Relaxed crystal structures

Cs2HgCdF6 (Fm-3m), relaxed in PBE0:
{"group": "Fm-3m", "cell": {"a": 9.11}, "sites": [["Cs", "8c", 0.25, 0.25, 0.25], ["Hg", "4a", 0, 0, 0], ["Cd", "4b", 0.5, 0.5, 0.5], ["F", "24e", 0.2539, 0, 0]]}

Cs2YbHgF6 (Fm-3m), relaxed in r2SCAN:
{"group": "Fm-3m", "cell": {"a": 9.362}, "sites": [["Cs", "8c", 0.25, 0.25, 0.25], ["Hg", "4a", 0, 0, 0], ["Yb", "4b", 0.5, 0.5, 0.5], ["F", "24e", 0.2702, 0, 0]]}

Cs2HgZnF6 (R-3m), relaxed in r2SCAN:
{"group": "R-3m", "cell": {"a": 6.331, "c": 31.202}, "sites": [["Cs", "6c", 0, 0, 0.1299], ["Cs", "6c", 0, 0, 0.2835], ["Hg", "6c", 0, 0, 0.4053], ["Zn", "3a", 0, 0, 0], ["Zn", "3b", 0, 0, 0.5], ["F", "18h", 0.1476, -0.1476, 0.4599], ["F", "18h", 0.1811, -0.1811, 0.6296]]}

Cs2HgZnF6 (R-3m), relaxed in r2SCAN:
{"group": "R-3m", "cell": {"a": 6.183, "c": 30.573}, "sites": [["Cs", "3a", 0, 0, 0], ["Cs", "3b", 0, 0, 0.5], ["Cs", "6c", 0, 0, 0.2508], ["Hg", "6c", 0, 0, 0.1194], ["Zn", "6c", 0, 0, 0.3704], ["F", "9e", 0.5, 0, 0], ["F", "9d", 0.5, 0, 0.5], ["F", "18h", 0.1799, -0.1799, 0.0771]]}
